Relaxed surfaces of Ba5SiB2N6 (Imm2)

Miller indices refer to the conventional cell with roughly a = 8.2 Å, b = 8.1 Å, c = 8.2 Å. A slab's termination, or an adsorbate's site, needn't be the most stable one. Unless it was free, the lattice is the bulk crystal's, which may come from another functional.

A (001) slab (6 B, 15 Ba, 18 N and 3 Si atoms), relaxed in r2SCAN+rVV10 with the first 18 atoms held:
42
Lattice="8.0633 0 0 0 8.2698 0 0 0 28.3285" pbc="T T F"
Ba 2.027 2.078 12.076
Ba 6.036 2.078 12.076
Ba 2.027 6.192 12.076
Ba 6.036 6.192 12.076
N 4.032 4.135 12.775
N 0 2.623 13.753
N 0 5.647 13.753
Ba 0 0 14.136
B 4.032 4.135 14.133
N 2.681 0 14.304
B 4.032 0 14.288
N 5.382 0 14.304
Si 0 4.135 14.48
N 4.032 4.135 15.484
Ba 2.004 2.057 16.252
Ba 6.059 2.057 16.252
Ba 2.004 6.213 16.252
Ba 6.059 6.213 16.252
Ba 1.431 1.915 8.215
Ba 6.632 6.355 8.215
N 0 0 8.836
N 3.584 1.489 9.498
N 4.48 6.781 9.498
Ba 4.032 4.135 9.735
Si 4.032 0 10.118
N 1.331 3.932 10.132
B 0 4.135 10.15
N 6.732 4.337 10.132
B 0 0 10.174
N 0 0 11.512
N 0 0 16.789
B 0 0 18.129
N 4.365 1.476 18.172
N 3.698 6.794 18.172
N 6.745 3.836 18.403
B 0 4.135 18.382
N 1.318 4.433 18.403
Ba 4.032 4.135 18.548
Si 4.032 0 18.891
N 0 0 19.463
Ba 6.467 1.783 20.102
Ba 1.597 6.487 20.102
